Relaxed structures: TaRh3

Films of TaRh3 with (0001) faces were cut to different thicknesses. Each has the bulk's composition, and bare surfaces. The in-plane lattice was held at the bulk's, and all atoms relaxed.

TaRh3 (P63/mmc), relaxed in r2SCAN:
{"group": "P6_3/mmc", "cell": {"a": 5.472, "c": 13.347}, "sites": [["Rh", "6h", 0.0075, 0.5037, 0.75], ["Rh", "12k", 0.166, 0.332, 0.5826], ["Ta", "2b", 0, 0, 0.25], ["Ta", "4f", "1/3", "2/3", 0.0887]]}

TaRh3 (P63/mmc), relaxed in PBEsol:
{"group": "P6_3/mmc", "cell": {"a": 5.447, "c": 13.285}, "sites": [["Rh", "6h", 0.0077, 0.5038, 0.75], ["Rh", "12k", 0.166, 0.332, 0.5827], ["Ta", "2b", 0, 0, 0.25], ["Ta", "4f", "1/3", "2/3", 0.0884]]}

TaRh3 (P63/mmc), relaxed in r2SCAN+D3(BJ):
{"group": "P6_3/mmc", "cell": {"a": 5.45, "c": 13.294}, "sites": [["Rh", "6h", 0.0074, 0.5037, 0.75], ["Rh", "12k", 0.166, 0.332, 0.5826], ["Ta", "2b", 0, 0, 0.25], ["Ta", "4f", "1/3", "2/3", 0.0885]]}

The (0001) surface of TaRh3 (P63/mmc), 6.6 Å film, relaxed in r2SCAN+D3(BJ):
12
Lattice="5.4498 0 0 -2.7249 4.7197 0 0 0 17.4459" pbc="T T F"
Rh 0 1.537 6.536
Rh -1.393 3.951 6.536
Rh 1.393 3.951 6.536
Ta 2.725 1.573 6.664
Ta 0 0 8.723
Rh -1.329 2.379 8.723
Rh 1.329 2.379 8.723
Rh 0 4.681 8.723
Ta 2.725 1.573 10.781
Rh 0 1.537 10.909
Rh -1.393 3.951 10.909
Rh 1.393 3.951 10.909

The (0001) surface of TaRh3 (P63/mmc), 13.3 Å film, relaxed in r2SCAN:
24
Lattice="5.4725 0 0 -2.7363 4.7393 0 0 0 24.0886" pbc="T T F"
Rh 0 1.558 6.512
Rh -1.387 3.961 6.512
Rh 1.387 3.961 6.512
Ta 2.736 1.58 6.691
Ta 0 0 8.613
Rh -1.335 2.389 8.728
Rh 1.335 2.389 8.728
Rh 0 4.701 8.728
Rh 0 1.567 10.94
Ta 2.736 1.58 10.908
Rh -1.379 3.956 10.94
Rh 1.379 3.956 10.94
Rh 1.357 0.783 13.149
Rh 4.116 0.783 13.149
Rh 2.736 3.173 13.149
Ta 0 3.16 13.18
Rh 2.736 0.038 15.361
Rh 1.401 2.351 15.361
Rh 4.071 2.351 15.361
Ta 0 0 15.476
Ta 0 3.16 17.397
Rh 1.349 0.779 17.576
Rh 4.124 0.779 17.576
Rh 2.736 3.182 17.576

The (0001) surface of TaRh3 (P63/mmc), 13.3 Å film, relaxed in PBEsol:
24
Lattice="5.4471 0 0 -2.7236 4.7173 0 0 0 24.0886" pbc="T T F"
Rh 0 1.551 6.541
Rh -1.381 3.942 6.541
Rh 1.381 3.942 6.541
Ta 2.724 1.572 6.697
Ta 0 0 8.641
Rh -1.329 2.377 8.741
Rh 1.329 2.377 8.741
Rh 0 4.68 8.741
Rh 0 1.561 10.944
Ta 2.724 1.572 10.911
Rh -1.372 3.937 10.944
Rh 1.372 3.937 10.944
Rh 1.351 0.78 13.144
Rh 4.096 0.78 13.144
Rh 2.724 3.157 13.144
Ta 0 3.145 13.177
Rh 2.724 0.038 15.348
Rh 1.394 2.34 15.348
Rh 4.053 2.34 15.348
Ta 0 0 15.448
Ta 0 3.145 17.392
Rh 1.343 0.775 17.548
Rh 4.104 0.775 17.548
Rh 2.724 3.167 17.548

The (0001) surface of TaRh3 (P63/mmc), 13.3 Å film, relaxed in r2SCAN+D3(BJ):
24
Lattice="5.4498 0 0 -2.7249 4.7197 0 0 0 24.0886" pbc="T T F"
Rh 0 1.552 6.522
Rh -1.381 3.944 6.522
Rh 1.381 3.944 6.522
Ta 2.725 1.573 6.696
Ta 0 0 8.626
Rh -1.33 2.379 8.738
Rh 1.33 2.379 8.738
Rh 0 4.682 8.738
Rh 0 1.561 10.944
Ta 2.725 1.573 10.911
Rh -1.373 3.939 10.944
Rh 1.373 3.939 10.944
Rh 1.352 0.78 13.145
Rh 4.098 0.78 13.145
Rh 2.725 3.159 13.145
Ta 0 3.146 13.177
Rh 2.725 0.038 15.351
Rh 1.395 2.341 15.351
Rh 4.055 2.341 15.351
Ta 0 0 15.463
Ta 0 3.146 17.393
Rh 1.344 0.776 17.567
Rh 4.106 0.776 17.567
Rh 2.725 3.168 17.567

The (0001) surface of TaRh3 (P63/mmc), 19.9 Å film, relaxed in r2SCAN:
36
Lattice="5.4725 0 0 -2.7363 4.7393 0 0 0 30.7313" pbc="T T F"
Rh 0 1.559 6.499
Rh -1.386 3.96 6.499
Rh 1.386 3.96 6.499
Ta 2.736 1.58 6.675
Ta 0 0 8.607
Rh -1.335 2.389 8.712
Rh 1.335 2.389 8.712
Rh 0 4.701 8.712
Rh 0 1.567 10.923
Ta 2.736 1.58 10.884
Rh -1.379 3.956 10.923
Rh 1.379 3.956 10.923
Rh 1.362 0.787 13.131
Rh 4.11 0.787 13.131
Rh 2.736 3.166 13.131
Ta 0 3.16 13.205
Ta 0 0 15.366
Rh 2.736 0.035 15.366
Rh 1.398 2.352 15.366
Rh 4.074 2.352 15.366
Ta 0 3.16 17.526
Rh 1.362 0.787 17.601
Rh 4.11 0.787 17.601
Rh 2.736 3.166 17.601
Rh 0 1.567 19.808
Ta 2.736 1.58 19.847
Rh -1.379 3.956 19.808
Rh 1.379 3.956 19.808
Rh -1.335 2.389 22.02
Rh 1.335 2.389 22.02
Rh 0 4.701 22.02
Ta 0 0 22.124
Ta 2.736 1.58 24.056
Rh 0 1.559 24.233
Rh -1.386 3.96 24.233
Rh 1.386 3.96 24.233

The (0001) surface of TaRh3 (P63/mmc), 19.9 Å film, relaxed in PBEsol:
36
Lattice="5.4471 0 0 -2.7236 4.7173 0 0 0 30.7313" pbc="T T F"
Rh 0 1.552 6.542
Rh -1.38 3.941 6.542
Rh 1.38 3.941 6.542
Ta 2.724 1.572 6.696
Ta 0 0 8.65
Rh -1.329 2.378 8.74
Rh 1.329 2.378 8.74
Rh 0 4.68 8.74
Rh 0 1.561 10.943
Ta 2.724 1.572 10.904
Rh -1.372 3.937 10.943
Rh 1.372 3.937 10.943
Rh 1.356 0.783 13.141
Rh 4.091 0.783 13.141
Rh 2.724 3.152 13.141
Ta 0 3.145 13.214
Ta 0 0 15.366
Rh 2.724 0.036 15.366
Rh 1.393 2.341 15.366
Rh 4.054 2.341 15.366
Ta 0 3.145 17.517
Rh 1.356 0.783 17.59
Rh 4.091 0.783 17.59
Rh 2.724 3.152 17.59
Rh 0 1.561 19.789
Ta 2.724 1.572 19.827
Rh -1.372 3.937 19.789
Rh 1.372 3.937 19.789
Rh -1.329 2.378 21.991
Rh 1.329 2.378 21.991
Rh 0 4.68 21.991
Ta 0 0 22.082
Ta 2.724 1.572 24.035
Rh 0 1.552 24.189
Rh -1.38 3.941 24.189
Rh 1.38 3.941 24.189

The (0001) surface of TaRh3 (P63/mmc), 19.9 Å film, relaxed in r2SCAN+D3(BJ):
36
Lattice="5.4498 0 0 -2.7249 4.7197 0 0 0 30.7313" pbc="T T F"
Rh 0 1.553 6.521
Rh -1.38 3.943 6.521
Rh 1.38 3.943 6.521
Ta 2.725 1.573 6.692
Ta 0 0 8.633
Rh -1.33 2.379 8.734
Rh 1.33 2.379 8.734
Rh 0 4.682 8.734
Rh 0 1.561 10.94
Ta 2.725 1.573 10.901
Rh -1.373 3.939 10.94
Rh 1.373 3.939 10.94
Rh 1.357 0.783 13.139
Rh 4.093 0.783 13.139
Rh 2.725 3.153 13.139
Ta 0 3.146 13.212
Ta 0 0 15.366
Rh 2.725 0.035 15.366
Rh 1.393 2.342 15.366
Rh 4.057 2.342 15.366
Ta 0 3.146 17.519
Rh 1.357 0.783 17.592
Rh 4.093 0.783 17.592
Rh 2.725 3.153 17.592
Rh 0 1.561 19.792
Ta 2.725 1.573 19.831
Rh -1.373 3.939 19.792
Rh 1.373 3.939 19.792
Rh -1.33 2.379 21.997
Rh 1.33 2.379 21.997
Rh 0 4.682 21.997
Ta 0 0 22.099
Ta 2.725 1.573 24.039
Rh 0 1.553 24.21
Rh -1.38 3.943 24.21
Rh 1.38 3.943 24.21
